Relaxed surfaces of Ti6O11 (P-1)

Miller indices refer to the conventional cell with roughly a = 5.6 Å, b = 7.1 Å, c = 9.7 Å, alpha = 89.8°, beta = 79.8°, gamma = 71.5°. A slab's termination, or an adsorbate's site, needn't be the most stable one. Unless it was free, the lattice is the bulk crystal's, which may come from another functional.

A (103) slab with H added as an adsorbate (HO66Ti36, net moment 1 μB), relaxed in r2SCAN+U with the first 32 atoms held:
103
Lattice="7.1359 0 0 1.8422 17.0057 0 0 0 23.6814" pbc="T T F"
O 4.255 16.32 6.2
O 3.612 2.036 6.344
O 3.815 11.971 6.373
O 4.721 4.738 6.54
O 5.761 7.496 6.763
O 6.507 10.28 6.785
O 7.857 12.997 6.868
Ti 5.744 12.045 6.974
O 5.498 14.08 7.013
O 1.886 15.646 7.248
Ti 3.114 0.586 7.309
O 6.764 16.694 7.261
Ti 2.349 12.128 7.363
Ti 3.822 15.038 7.413
O 1.223 1.405 7.529
O 6.085 2.384 7.457
Ti 4.26 3.248 7.53
Ti 7.255 14.747 7.461
O 7.247 5.083 7.563
Ti 6.628 0.469 7.722
Ti 5.486 5.898 7.675
O 2.376 4.084 7.819
Ti 6.456 8.805 7.787
Ti 0.636 3.174 7.95
O 1.107 7.744 7.89
Ti 2.832 8.744 8.08
Ti 1.812 5.881 8.165
O 3.529 6.787 8.184
O 2.113 10.505 8.171
O 3.047 13.417 8.471
O 4.74 9.294 8.693
O 4.364 16.116 8.699
O 3.767 1.791 8.912
O 5.833 11.914 8.942
O 4.934 4.481 9.06
O 7.2 14.642 9.232
O 6.032 7.105 9.365
O 6.59 0.392 9.502
O 0.487 3.096 9.739
O 7.147 9.589 9.767
O 1.451 5.882 9.911
Ti 4.344 7.678 10.056
O 2.478 8.59 10.054
Ti 5.306 10.581 10.151
Ti 7.741 7.718 10.343
O 8.377 12.288 10.282
O 3.539 11.232 10.383
Ti 6.541 13.111 10.418
Ti 1.726 10.43 10.456
Ti 2.992 13.206 10.453
O 4.761 13.924 10.57
O 2.463 14.981 10.646
Ti 4.285 15.88 10.739
O 1.966 0.783 10.823
Ti 3.703 1.558 10.75
Ti 7.838 15.868 10.77
Ti 4.801 4.293 10.889
O 6.117 16.767 10.916
Ti 7.266 1.547 11.02
O 2.934 3.415 11.165
Ti 1.104 4.368 11.197
O 3.975 6.134 11.301
O 4.948 8.977 11.433
O 5.387 2.434 11.469
O 6.036 11.582 11.638
O 6.515 4.851 11.873
O 7.16 14.355 11.957
O 7.584 7.485 12.142
O 6.805 0.044 12.299
O 1.623 10.205 12.261
O 2.925 12.924 12.458
O 0.735 2.743 12.578
O 4.252 15.613 12.813
O 1.879 5.253 13.012
Ti 3.586 6.173 13.046
O 3.345 1.458 13.067
Ti 2.603 3.273 13.147
Ti 4.805 8.89 13.248
O 4.286 4.239 13.343
O 3.04 7.938 13.341
Ti 6.116 3.224 13.422
Ti 5.944 11.498 13.499
Ti 7.053 6.135 13.555
O 5.294 6.92 13.66
Ti 1.174 8.78 13.741
O 4.169 10.598 13.717
Ti 3.514 14.035 13.723
Ti 7.127 14.236 13.734
O 6.487 9.559 13.797
Ti 2.313 11.434 13.813
Ti 4.909 16.925 13.907
O 7.68 12.433 13.997
O 5.34 13.451 14.014
Ti 8.615 16.958 14.086
O 1.771 14.964 14.178
O 6.081 1.679 14.391
O 6.626 16.124 14.353
O 6.774 4.504 14.468
O 1.441 0.149 14.748
O 7.852 7.243 14.693
O 1.834 9.932 14.886
O 2.977 12.828 15.187
H 2.285 13.142 15.776

A (103) slab with H added as an adsorbate (HO66Ti36, net moment 1 μB), relaxed in r2SCAN+U with the first 32 atoms held:
103
Lattice="7.1359 0 0 1.8422 17.0057 0 0 0 23.6814" pbc="T T F"
O 4.255 16.32 6.2
O 3.612 2.036 6.344
O 3.815 11.971 6.373
O 4.721 4.738 6.54
O 5.761 7.496 6.763
O 6.507 10.28 6.785
O 7.857 12.997 6.868
Ti 5.744 12.045 6.974
O 5.498 14.08 7.013
O 1.886 15.646 7.248
Ti 3.114 0.586 7.309
O 6.764 16.694 7.261
Ti 2.349 12.128 7.363
Ti 3.822 15.038 7.413
O 1.223 1.405 7.529
O 6.085 2.384 7.457
Ti 4.26 3.248 7.53
Ti 7.255 14.747 7.461
O 7.247 5.083 7.563
Ti 6.628 0.469 7.722
Ti 5.486 5.898 7.675
O 2.376 4.084 7.819
Ti 6.456 8.805 7.787
Ti 0.636 3.174 7.95
O 1.107 7.744 7.89
Ti 2.832 8.744 8.08
Ti 1.812 5.881 8.165
O 3.529 6.787 8.184
O 2.113 10.505 8.171
O 3.047 13.417 8.471
O 4.74 9.294 8.693
O 4.364 16.116 8.699
O 3.769 1.799 8.911
O 5.833 11.913 8.939
O 4.935 4.489 9.062
O 7.202 14.643 9.232
O 6.034 7.112 9.363
O 6.589 0.396 9.5
O 0.484 3.103 9.739
O 7.155 9.595 9.757
O 1.45 5.888 9.911
Ti 4.339 7.674 10.048
O 2.477 8.594 10.052
Ti 5.304 10.584 10.14
Ti 7.739 7.721 10.33
O 8.373 12.282 10.275
Ti 1.735 10.453 10.424
O 3.535 11.224 10.364
Ti 6.535 13.12 10.418
Ti 2.998 13.225 10.469
O 4.759 13.922 10.57
O 2.466 14.987 10.649
O 1.964 0.793 10.809
Ti 3.699 1.564 10.753
Ti 4.291 15.89 10.758
Ti 7.839 15.875 10.77
Ti 4.81 4.305 10.895
O 6.118 16.775 10.911
Ti 7.265 1.553 11.019
O 2.937 3.427 11.166
Ti 1.101 4.371 11.201
O 3.967 6.146 11.308
O 4.963 8.967 11.423
O 5.389 2.448 11.484
O 6.023 11.577 11.627
O 6.522 4.885 11.869
O 7.164 14.357 11.946
O 7.59 7.519 12.157
O 6.807 0.057 12.289
O 1.633 10.205 12.251
O 2.929 12.887 12.444
O 0.73 2.754 12.578
O 4.288 15.629 12.811
O 1.878 5.259 13.022
O 3.335 1.461 13.055
Ti 2.615 3.266 13.147
Ti 3.591 6.169 13.053
Ti 4.811 8.88 13.231
O 4.288 4.259 13.343
Ti 6.119 3.206 13.423
O 3.033 7.955 13.351
Ti 5.92 11.513 13.484
Ti 7.061 6.12 13.586
Ti 1.155 8.756 13.601
O 5.291 6.93 13.666
O 4.121 10.561 13.678
Ti 7.13 14.235 13.727
O 6.494 9.576 13.789
Ti 2.296 11.448 13.784
Ti 3.471 13.952 13.809
O 7.683 12.382 13.937
Ti 4.909 16.906 13.9
O 5.387 13.461 14.005
O 1.772 14.975 14.141
Ti 8.629 16.939 14.081
O 6.64 16.114 14.347
O 6.07 1.684 14.386
O 6.765 4.506 14.482
O 1.427 0.154 14.743
O 7.859 7.258 14.689
O 1.773 9.975 15.039
O 3.039 12.742 15.017
H 1.528 10.004 15.966

A (103) slab with H added as an adsorbate (HO66Ti36, net moment 1 μB), relaxed in r2SCAN+U with the first 32 atoms held:
103
Lattice="7.1359 0 0 1.8422 17.0057 0 0 0 23.6814" pbc="T T F"
O 4.255 16.32 6.2
O 3.612 2.036 6.344
O 3.815 11.971 6.373
O 4.721 4.738 6.54
O 5.761 7.496 6.763
O 6.507 10.28 6.785
O 7.857 12.997 6.868
Ti 5.744 12.045 6.974
O 5.498 14.08 7.013
O 1.886 15.646 7.248
Ti 3.114 0.586 7.309
O 6.764 16.694 7.261
Ti 2.349 12.128 7.363
Ti 3.822 15.038 7.413
O 1.223 1.405 7.529
O 6.085 2.384 7.457
Ti 4.26 3.248 7.53
Ti 7.255 14.747 7.461
O 7.247 5.083 7.563
Ti 6.628 0.469 7.722
Ti 5.486 5.898 7.675
O 2.376 4.084 7.819
Ti 6.456 8.805 7.787
Ti 0.636 3.174 7.95
O 1.107 7.744 7.89
Ti 2.832 8.744 8.08
Ti 1.812 5.881 8.165
O 3.529 6.787 8.184
O 2.113 10.505 8.171
O 3.047 13.417 8.471
O 4.74 9.294 8.693
O 4.364 16.116 8.699
O 3.772 1.802 8.912
O 5.834 11.912 8.94
O 4.934 4.491 9.062
O 7.202 14.639 9.232
O 6.033 7.11 9.365
O 6.589 0.398 9.499
O 0.483 3.105 9.741
O 7.157 9.591 9.758
O 1.452 5.887 9.911
Ti 4.338 7.674 10.048
O 2.477 8.59 10.049
Ti 5.3 10.587 10.141
Ti 7.743 7.72 10.322
O 8.373 12.278 10.285
Ti 1.731 10.444 10.438
O 3.535 11.22 10.372
Ti 6.54 13.117 10.421
Ti 2.998 13.224 10.483
O 4.763 13.918 10.572
O 2.465 14.992 10.643
O 1.967 0.799 10.8
Ti 3.698 1.56 10.755
Ti 4.295 15.882 10.757
Ti 7.843 15.874 10.77
Ti 4.811 4.312 10.892
O 6.12 16.781 10.91
Ti 7.269 1.55 11.018
O 2.938 3.432 11.166
Ti 1.108 4.367 11.198
O 3.963 6.146 11.308
O 4.951 8.967 11.425
O 5.393 2.459 11.489
O 6.027 11.572 11.631
O 6.527 4.905 11.869
O 7.164 14.359 11.944
O 7.607 7.524 12.156
O 6.808 0.062 12.286
O 1.634 10.165 12.255
O 2.933 12.906 12.438
O 0.725 2.757 12.576
O 4.294 15.636 12.806
O 3.336 1.463 13.041
O 1.873 5.255 13.026
Ti 2.614 3.262 13.144
Ti 3.585 6.161 13.054
Ti 4.793 8.878 13.23
O 4.284 4.26 13.347
Ti 6.108 3.185 13.417
O 3.037 7.944 13.371
Ti 5.932 11.53 13.488
Ti 7.04 6.089 13.563
Ti 1.115 8.736 13.619
O 5.297 6.921 13.66
O 4.141 10.558 13.695
Ti 7.131 14.236 13.727
O 6.497 9.563 13.769
Ti 2.306 11.468 13.774
Ti 3.476 13.947 13.833
O 7.686 12.399 13.943
Ti 4.914 16.906 13.895
O 5.39 13.467 14.012
O 1.767 14.989 14.14
Ti 8.638 16.933 14.081
O 6.639 16.123 14.348
O 6.066 1.685 14.393
O 6.759 4.508 14.474
O 1.43 0.161 14.74
O 7.852 7.269 14.663
O 1.783 9.937 15.008
O 3.032 12.778 15.053
H 2.073 9.774 15.906

A (103) slab with H added as an adsorbate (HO66Ti36, net moment 1 μB), relaxed in r2SCAN+U with the first 32 atoms held:
103
Lattice="7.1359 0 0 1.8422 17.0057 0 0 0 23.6814" pbc="T T F"
O 4.255 16.32 6.2
O 3.612 2.036 6.344
O 3.815 11.971 6.373
O 4.721 4.738 6.54
O 5.761 7.496 6.763
O 6.507 10.28 6.785
O 7.857 12.997 6.868
Ti 5.744 12.045 6.974
O 5.498 14.08 7.013
O 1.886 15.646 7.248
Ti 3.114 0.586 7.309
O 6.764 16.694 7.261
Ti 2.349 12.128 7.363
Ti 3.822 15.038 7.413
O 1.223 1.405 7.529
O 6.085 2.384 7.457
Ti 4.26 3.248 7.53
Ti 7.255 14.747 7.461
O 7.247 5.083 7.563
Ti 6.628 0.469 7.722
Ti 5.486 5.898 7.675
O 2.376 4.084 7.819
Ti 6.456 8.805 7.787
Ti 0.636 3.174 7.95
O 1.107 7.744 7.89
Ti 2.832 8.744 8.08
Ti 1.812 5.881 8.165
O 3.529 6.787 8.184
O 2.113 10.505 8.171
O 3.047 13.417 8.471
O 4.74 9.294 8.693
O 4.364 16.116 8.699
O 3.768 1.794 8.909
O 5.832 11.912 8.941
O 4.935 4.488 9.06
O 7.201 14.642 9.232
O 6.034 7.115 9.362
O 6.593 0.389 9.501
O 0.488 3.099 9.738
O 7.155 9.597 9.77
O 1.451 5.885 9.911
Ti 4.341 7.671 10.056
O 2.479 8.597 10.059
Ti 5.303 10.581 10.142
Ti 7.743 7.721 10.331
O 8.376 12.291 10.27
O 3.538 11.23 10.368
Ti 6.539 13.118 10.419
Ti 2.993 13.217 10.446
Ti 1.734 10.448 10.451
O 4.759 13.921 10.572
O 2.465 14.98 10.651
Ti 4.286 15.886 10.749
O 1.967 0.785 10.814
Ti 3.704 1.563 10.752
Ti 7.834 15.873 10.773
Ti 4.804 4.291 10.892
O 6.117 16.766 10.909
Ti 7.271 1.55 11.018
O 2.936 3.417 11.166
Ti 1.098 4.371 11.205
O 3.979 6.136 11.309
O 4.958 8.968 11.431
O 5.388 2.433 11.465
O 6.018 11.579 11.63
O 6.513 4.836 11.873
O 7.168 14.35 11.957
O 7.571 7.481 12.137
O 6.81 0.05 12.289
O 1.646 10.293 12.276
O 2.928 12.891 12.46
O 0.741 2.742 12.58
O 4.282 15.621 12.81
O 1.882 5.253 13.012
O 3.348 1.451 13.053
Ti 2.611 3.264 13.148
Ti 3.597 6.165 13.058
Ti 4.808 8.866 13.24
O 4.288 4.243 13.35
Ti 6.124 3.222 13.425
O 3.046 7.943 13.353
Ti 5.911 11.531 13.484
Ti 7.082 6.132 13.606
Ti 1.142 8.743 13.592
O 5.296 6.935 13.673
O 4.1 10.566 13.68
Ti 7.142 14.23 13.736
O 6.463 9.599 13.804
Ti 2.331 11.468 13.837
Ti 3.487 14 13.761
Ti 4.921 16.912 13.903
O 7.685 12.381 13.967
O 5.375 13.483 14.024
O 1.79 14.965 14.141
Ti 8.628 16.956 14.081
O 6.655 16.115 14.345
O 6.082 1.674 14.386
O 6.774 4.491 14.489
O 1.443 0.149 14.741
O 7.889 7.2 14.724
O 1.764 10.05 15.048
O 3.022 12.724 14.972
H 1.235 10.196 15.835

A (103) slab with H added as an adsorbate (HO66Ti36, net moment 1 μB), relaxed in r2SCAN+U with the first 32 atoms held:
103
Lattice="7.1359 0 0 1.8422 17.0057 0 0 0 23.6814" pbc="T T F"
O 4.255 16.32 6.2
O 3.612 2.036 6.344
O 3.815 11.971 6.373
O 4.721 4.738 6.54
O 5.761 7.496 6.763
O 6.507 10.28 6.785
O 7.857 12.997 6.868
Ti 5.744 12.045 6.974
O 5.498 14.08 7.013
O 1.886 15.646 7.248
Ti 3.114 0.586 7.309
O 6.764 16.694 7.261
Ti 2.349 12.128 7.363
Ti 3.822 15.038 7.413
O 1.223 1.405 7.529
O 6.085 2.384 7.457
Ti 4.26 3.248 7.53
Ti 7.255 14.747 7.461
O 7.247 5.083 7.563
Ti 6.628 0.469 7.722
Ti 5.486 5.898 7.675
O 2.376 4.084 7.819
Ti 6.456 8.805 7.787
Ti 0.636 3.174 7.95
O 1.107 7.744 7.89
Ti 2.832 8.744 8.08
Ti 1.812 5.881 8.165
O 3.529 6.787 8.184
O 2.113 10.505 8.171
O 3.047 13.417 8.471
O 4.74 9.294 8.693
O 4.364 16.116 8.699
O 3.773 1.791 8.909
O 5.829 11.917 8.942
O 4.931 4.483 9.06
O 7.191 14.638 9.23
O 6.035 7.108 9.362
O 6.58 0.39 9.496
O 0.477 3.1 9.742
O 7.155 9.595 9.763
O 1.452 5.889 9.909
Ti 4.339 7.674 10.045
O 2.476 8.595 10.054
Ti 5.302 10.583 10.14
Ti 7.744 7.725 10.333
O 8.375 12.285 10.278
O 3.537 11.227 10.366
Ti 6.534 13.118 10.423
Ti 1.731 10.441 10.458
Ti 2.992 13.208 10.472
O 4.756 13.936 10.598
Ti 3.698 1.56 10.739
O 2.455 14.98 10.655
O 1.964 0.806 10.825
Ti 4.255 15.893 10.764
Ti 7.822 15.872 10.763
Ti 4.804 4.308 10.892
O 6.095 16.763 10.946
Ti 7.256 1.551 11.027
O 2.936 3.416 11.158
Ti 1.098 4.376 11.193
O 3.959 6.14 11.296
O 4.951 8.966 11.42
O 5.375 2.451 11.494
O 6.033 11.569 11.63
O 6.521 4.907 11.853
O 7.19 14.341 11.954
O 7.602 7.534 12.146
O 6.766 0.088 12.242
O 1.652 10.227 12.268
O 2.93 12.866 12.451
O 0.74 2.761 12.588
O 4.2 15.684 12.874
O 1.861 5.266 13.002
Ti 3.575 6.164 13.043
O 3.336 1.452 13.148
Ti 2.602 3.282 13.134
Ti 4.798 8.867 13.227
O 4.267 4.26 13.347
Ti 6.102 3.183 13.431
O 3.029 7.936 13.361
Ti 7.031 6.091 13.548
Ti 5.929 11.494 13.482
O 5.289 6.916 13.644
Ti 1.135 8.723 13.699
O 4.141 10.559 13.673
Ti 7.2 14.179 13.729
O 6.478 9.549 13.782
Ti 3.5 13.923 13.784
Ti 2.308 11.383 13.892
O 7.697 12.352 13.945
Ti 4.991 16.883 13.921
O 5.4 13.462 13.986
Ti 8.495 16.871 14.053
O 1.823 14.901 14.194
O 6.078 1.746 14.441
O 6.613 16.069 14.372
O 6.764 4.53 14.472
O 7.841 7.248 14.683
O 1.785 9.964 14.868
O 1.502 0.145 14.997
O 3.049 12.666 14.989
H 1.46 0.855 15.646

A (103) slab with H added as an adsorbate (HO66Ti36, net moment 1 μB), relaxed in r2SCAN+U with the first 32 atoms held:
103
Lattice="7.1359 0 0 1.8422 17.0057 0 0 0 23.6814" pbc="T T F"
O 4.255 16.32 6.2
O 3.612 2.036 6.344
O 3.815 11.971 6.373
O 4.721 4.738 6.54
O 5.761 7.496 6.763
O 6.507 10.28 6.785
O 7.857 12.997 6.868
Ti 5.744 12.045 6.974
O 5.498 14.08 7.013
O 1.886 15.646 7.248
Ti 3.114 0.586 7.309
O 6.764 16.694 7.261
Ti 2.349 12.128 7.363
Ti 3.822 15.038 7.413
O 1.223 1.405 7.529
O 6.085 2.384 7.457
Ti 4.26 3.248 7.53
Ti 7.255 14.747 7.461
O 7.247 5.083 7.563
Ti 6.628 0.469 7.722
Ti 5.486 5.898 7.675
O 2.376 4.084 7.819
Ti 6.456 8.805 7.787
Ti 0.636 3.174 7.95
O 1.107 7.744 7.89
Ti 2.832 8.744 8.08
Ti 1.812 5.881 8.165
O 3.529 6.787 8.184
O 2.113 10.505 8.171
O 3.047 13.417 8.471
O 4.74 9.294 8.693
O 4.364 16.116 8.699
O 3.774 1.791 8.911
O 5.831 11.918 8.944
O 4.932 4.484 9.06
O 7.192 14.639 9.23
O 6.034 7.109 9.362
O 6.58 0.39 9.496
O 0.479 3.1 9.743
O 7.155 9.595 9.764
O 1.452 5.889 9.909
Ti 4.339 7.673 10.045
O 2.478 8.594 10.053
Ti 5.303 10.583 10.139
Ti 7.744 7.726 10.333
O 8.376 12.287 10.281
O 3.539 11.227 10.366
Ti 6.537 13.12 10.424
Ti 1.732 10.441 10.457
Ti 2.993 13.207 10.473
O 4.758 13.935 10.597
Ti 3.701 1.56 10.742
O 2.457 14.977 10.654
O 1.968 0.808 10.823
Ti 4.257 15.893 10.762
Ti 7.825 15.874 10.764
Ti 4.808 4.306 10.891
O 6.096 16.764 10.946
Ti 7.259 1.546 11.029
O 2.937 3.416 11.159
Ti 1.099 4.376 11.191
O 3.962 6.138 11.297
O 4.955 8.964 11.419
O 5.378 2.451 11.494
O 6.032 11.57 11.629
O 6.524 4.906 11.853
O 7.195 14.344 11.956
O 7.604 7.535 12.146
O 6.764 0.084 12.243
O 1.655 10.225 12.267
O 2.937 12.869 12.453
O 0.742 2.762 12.588
O 4.206 15.679 12.871
O 1.863 5.264 13
Ti 3.577 6.163 13.043
O 3.346 1.453 13.138
Ti 2.604 3.284 13.133
Ti 4.802 8.863 13.226
O 4.268 4.259 13.35
Ti 6.107 3.184 13.434
O 3.032 7.936 13.359
Ti 7.034 6.091 13.549
Ti 5.934 11.498 13.482
O 5.291 6.917 13.644
Ti 1.136 8.724 13.698
O 4.146 10.555 13.668
Ti 7.205 14.171 13.73
O 6.481 9.549 13.779
Ti 3.503 13.926 13.787
Ti 2.318 11.379 13.891
O 7.706 12.347 13.945
Ti 5.006 16.88 13.909
O 5.407 13.465 13.994
Ti 8.507 16.869 14.057
O 1.829 14.9 14.198
O 6.082 1.746 14.439
O 6.626 16.069 14.371
O 6.763 4.532 14.476
O 7.844 7.249 14.682
O 1.79 9.962 14.867
O 1.528 0.133 14.998
O 3.056 12.662 14.988
H 1.504 0.8 15.692

A (103) slab with H added as an adsorbate (HO66Ti36, net moment 1 μB), relaxed in r2SCAN+U with the first 32 atoms held:
103
Lattice="7.1359 0 0 1.8422 17.0057 0 0 0 23.6814" pbc="T T F"
O 4.255 16.32 6.2
O 3.612 2.036 6.344
O 3.815 11.971 6.373
O 4.721 4.738 6.54
O 5.761 7.496 6.763
O 6.507 10.28 6.785
O 7.857 12.997 6.868
Ti 5.744 12.045 6.974
O 5.498 14.08 7.013
O 1.886 15.646 7.248
Ti 3.114 0.586 7.309
O 6.764 16.694 7.261
Ti 2.349 12.128 7.363
Ti 3.822 15.038 7.413
O 1.223 1.405 7.529
O 6.085 2.384 7.457
Ti 4.26 3.248 7.53
Ti 7.255 14.747 7.461
O 7.247 5.083 7.563
Ti 6.628 0.469 7.722
Ti 5.486 5.898 7.675
O 2.376 4.084 7.819
Ti 6.456 8.805 7.787
Ti 0.636 3.174 7.95
O 1.107 7.744 7.89
Ti 2.832 8.744 8.08
Ti 1.812 5.881 8.165
O 3.529 6.787 8.184
O 2.113 10.505 8.171
O 3.047 13.417 8.471
O 4.74 9.294 8.693
O 4.364 16.116 8.699
O 3.772 1.791 8.903
O 5.832 11.913 8.94
O 4.94 4.488 9.066
O 7.198 14.648 9.234
O 6.031 7.11 9.365
O 6.595 0.397 9.5
O 0.482 3.095 9.742
O 7.154 9.592 9.767
O 1.443 5.883 9.909
Ti 4.338 7.671 10.047
O 2.475 8.593 10.055
Ti 5.296 10.585 10.142
Ti 7.742 7.72 10.33
O 8.374 12.29 10.276
O 3.536 11.226 10.369
Ti 6.537 13.116 10.416
Ti 1.73 10.442 10.456
Ti 2.984 13.225 10.462
O 4.759 13.923 10.573
Ti 3.69 1.604 10.748
O 2.468 14.99 10.655
Ti 4.309 15.887 10.748
O 1.971 0.79 10.815
Ti 7.831 15.887 10.768
Ti 4.795 4.292 10.899
O 6.121 16.795 10.937
Ti 7.29 1.55 11.019
O 2.939 3.433 11.105
Ti 1.156 4.347 11.189
O 3.951 6.135 11.302
O 4.941 8.966 11.426
O 5.409 2.443 11.474
O 6.03 11.575 11.629
O 6.542 4.866 11.868
O 7.16 14.361 11.943
O 7.604 7.499 12.145
O 6.823 0.064 12.282
O 1.636 10.229 12.265
O 2.924 12.886 12.447
O 0.802 2.769 12.594
O 4.295 15.642 12.814
O 1.897 5.166 13.048
Ti 3.572 6.153 13.046
O 3.322 1.545 13.059
Ti 4.772 8.883 13.232
O 4.274 4.2 13.277
Ti 6.133 3.188 13.395
Ti 2.594 3.255 13.359
O 3.017 7.919 13.353
Ti 7.004 6.089 13.542
Ti 5.92 11.501 13.483
O 5.276 6.899 13.641
Ti 1.121 8.728 13.697
O 4.121 10.575 13.669
Ti 7.124 14.232 13.719
O 6.462 9.543 13.776
Ti 3.478 13.968 13.758
Ti 2.275 11.421 13.888
O 7.676 12.392 13.933
Ti 4.907 16.935 13.891
O 5.368 13.46 13.987
O 1.77 14.967 14.121
Ti 8.631 16.936 14.077
O 6.629 16.129 14.326
O 6.089 1.67 14.364
O 6.705 4.514 14.461
O 1.437 0.115 14.729
O 7.832 7.238 14.666
O 1.767 9.98 14.852
H 2.415 3.117 15.048
O 3.009 12.72 14.969

A (103) slab with H added as an adsorbate (HO66Ti36, net moment 1 μB), relaxed in r2SCAN+U with the first 32 atoms held:
103
Lattice="7.1359 0 0 1.8422 17.0057 0 0 0 23.6814" pbc="T T F"
O 4.255 16.32 6.2
O 3.612 2.036 6.344
O 3.815 11.971 6.373
O 4.721 4.738 6.54
O 5.761 7.496 6.763
O 6.507 10.28 6.785
O 7.857 12.997 6.868
Ti 5.744 12.045 6.974
O 5.498 14.08 7.013
O 1.886 15.646 7.248
Ti 3.114 0.586 7.309
O 6.764 16.694 7.261
Ti 2.349 12.128 7.363
Ti 3.822 15.038 7.413
O 1.223 1.405 7.529
O 6.085 2.384 7.457
Ti 4.26 3.248 7.53
Ti 7.255 14.747 7.461
O 7.247 5.083 7.563
Ti 6.628 0.469 7.722
Ti 5.486 5.898 7.675
O 2.376 4.084 7.819
Ti 6.456 8.805 7.787
Ti 0.636 3.174 7.95
O 1.107 7.744 7.89
Ti 2.832 8.744 8.08
Ti 1.812 5.881 8.165
O 3.529 6.787 8.184
O 2.113 10.505 8.171
O 3.047 13.417 8.471
O 4.74 9.294 8.693
O 4.364 16.116 8.699
O 3.774 1.786 8.915
O 5.88 11.92 8.939
O 4.929 4.469 9.062
O 7.211 14.66 9.232
O 6.011 7.07 9.371
O 6.598 0.397 9.506
O 0.489 3.096 9.742
O 7.094 9.536 9.738
O 1.45 5.869 9.911
Ti 4.328 7.68 10.055
O 2.473 8.562 10.052
Ti 5.371 10.572 10.139
Ti 7.72 7.7 10.336
O 8.411 12.346 10.26
Ti 1.768 10.457 10.356
O 3.623 11.296 10.385
Ti 6.589 13.11 10.417
Ti 3.053 13.164 10.442
O 4.802 13.92 10.573
O 2.507 15 10.658
Ti 4.309 15.866 10.735
O 1.983 0.806 10.837
Ti 3.708 1.547 10.753
Ti 7.885 15.855 10.768
Ti 4.81 4.304 10.889
O 6.128 16.759 10.927
Ti 7.281 1.548 11.02
O 2.944 3.415 11.176
Ti 1.115 4.362 11.197
O 3.964 6.136 11.317
O 5.401 2.448 11.493
O 4.932 8.968 11.457
O 6.084 11.577 11.652
O 6.528 4.879 11.874
O 7.198 14.354 11.972
O 7.622 7.53 12.177
O 6.827 0.043 12.31
O 1.686 10.22 12.362
O 2.969 12.905 12.477
O 0.737 2.745 12.585
O 4.282 15.603 12.82
O 1.873 5.25 13.023
O 3.362 1.455 13.097
Ti 3.588 6.158 13.061
Ti 2.61 3.267 13.153
Ti 4.788 8.879 13.253
Ti 6.114 3.194 13.419
O 4.284 4.243 13.361
O 3.043 7.93 13.415
Ti 5.964 11.516 13.492
Ti 7.048 6.1 13.555
O 5.306 6.918 13.645
Ti 1.13 8.726 13.712
O 4.159 10.614 13.708
Ti 3.535 14.031 13.698
Ti 7.162 14.214 13.739
O 6.477 9.548 13.803
Ti 2.279 11.291 13.783
Ti 4.938 16.914 13.921
O 7.738 12.399 14.007
O 5.38 13.458 14.019
Ti 8.638 16.942 14.092
O 1.82 14.942 14.186
O 6.098 1.667 14.403
O 6.672 16.106 14.354
O 6.764 4.495 14.468
O 7.837 7.236 14.704
O 1.469 0.132 14.757
O 1.79 9.987 14.895
O 3.063 12.746 15.118
H 2.337 13.032 15.681

A (103) slab with H added as an adsorbate (HO66Ti36, net moment 1 μB), relaxed in r2SCAN+U with the first 32 atoms held:
103
Lattice="7.1359 0 0 1.8422 17.0057 0 0 0 23.6814" pbc="T T F"
O 4.255 16.32 6.2
O 3.612 2.036 6.344
O 3.815 11.971 6.373
O 4.721 4.738 6.54
O 5.761 7.496 6.763
O 6.507 10.28 6.785
O 7.857 12.997 6.868
Ti 5.744 12.045 6.974
O 5.498 14.08 7.013
O 1.886 15.646 7.248
Ti 3.114 0.586 7.309
O 6.764 16.694 7.261
Ti 2.349 12.128 7.363
Ti 3.822 15.038 7.413
O 1.223 1.405 7.529
O 6.085 2.384 7.457
Ti 4.26 3.248 7.53
Ti 7.255 14.747 7.461
O 7.247 5.083 7.563
Ti 6.628 0.469 7.722
Ti 5.486 5.898 7.675
O 2.376 4.084 7.819
Ti 6.456 8.805 7.787
Ti 0.636 3.174 7.95
O 1.107 7.744 7.89
Ti 2.832 8.744 8.08
Ti 1.812 5.881 8.165
O 3.529 6.787 8.184
O 2.113 10.505 8.171
O 3.047 13.417 8.471
O 4.74 9.294 8.693
O 4.364 16.116 8.699
O 3.765 1.794 8.906
O 5.844 11.909 8.936
O 4.927 4.494 9.059
O 7.195 14.637 9.226
O 6.037 7.121 9.366
O 6.577 0.383 9.492
O 0.468 3.099 9.739
O 7.159 9.596 9.758
O 1.445 5.897 9.907
Ti 4.339 7.675 10.047
O 2.478 8.598 10.052
Ti 5.308 10.585 10.145
Ti 7.747 7.731 10.331
O 8.387 12.282 10.266
Ti 1.738 10.455 10.422
O 3.544 11.222 10.364
Ti 6.557 13.109 10.42
Ti 3.022 13.232 10.446
O 4.78 13.882 10.56
O 2.442 14.975 10.644
Ti 4.282 15.879 10.733
O 1.94 0.813 10.786
Ti 3.665 1.554 10.757
Ti 7.828 15.881 10.775
Ti 4.793 4.318 10.895
O 6.101 16.776 10.934
Ti 7.244 1.533 11.039
O 2.921 3.434 11.157
Ti 1.092 4.37 11.189
O 3.935 6.155 11.295
O 4.946 8.969 11.431
O 5.369 2.467 11.497
O 6.053 11.566 11.635
O 6.517 4.951 11.841
O 7.182 14.344 11.959
O 7.612 7.568 12.151
O 6.78 0.069 12.256
O 1.652 10.258 12.266
O 2.969 12.896 12.455
O 0.71 2.773 12.574
O 4.256 15.574 12.741
O 3.306 1.474 13.049
O 1.842 5.271 13.012
Ti 3.561 6.159 13.044
Ti 2.593 3.271 13.142
Ti 4.78 8.878 13.237
O 4.253 4.283 13.333
Ti 6.081 3.144 13.413
O 3.015 7.95 13.385
Ti 6.999 6.048 13.539
Ti 5.944 11.494 13.491
O 5.277 6.932 13.628
Ti 1.107 8.664 13.704
O 4.127 10.608 13.677
Ti 3.546 14.029 13.68
Ti 7.171 14.235 13.737
O 6.463 9.547 13.801
Ti 2.254 11.315 13.804
Ti 4.94 16.896 13.891
O 7.719 12.367 13.987
O 5.379 13.434 14.004
Ti 8.602 16.866 14.099
O 1.849 14.85 14.2
O 6.059 1.712 14.404
O 6.628 16.038 14.366
O 6.721 4.525 14.465
O 7.815 7.235 14.691
O 1.588 0.006 14.794
O 1.773 9.981 14.85
O 3.061 12.678 15.098
H 2.37 13.003 15.686
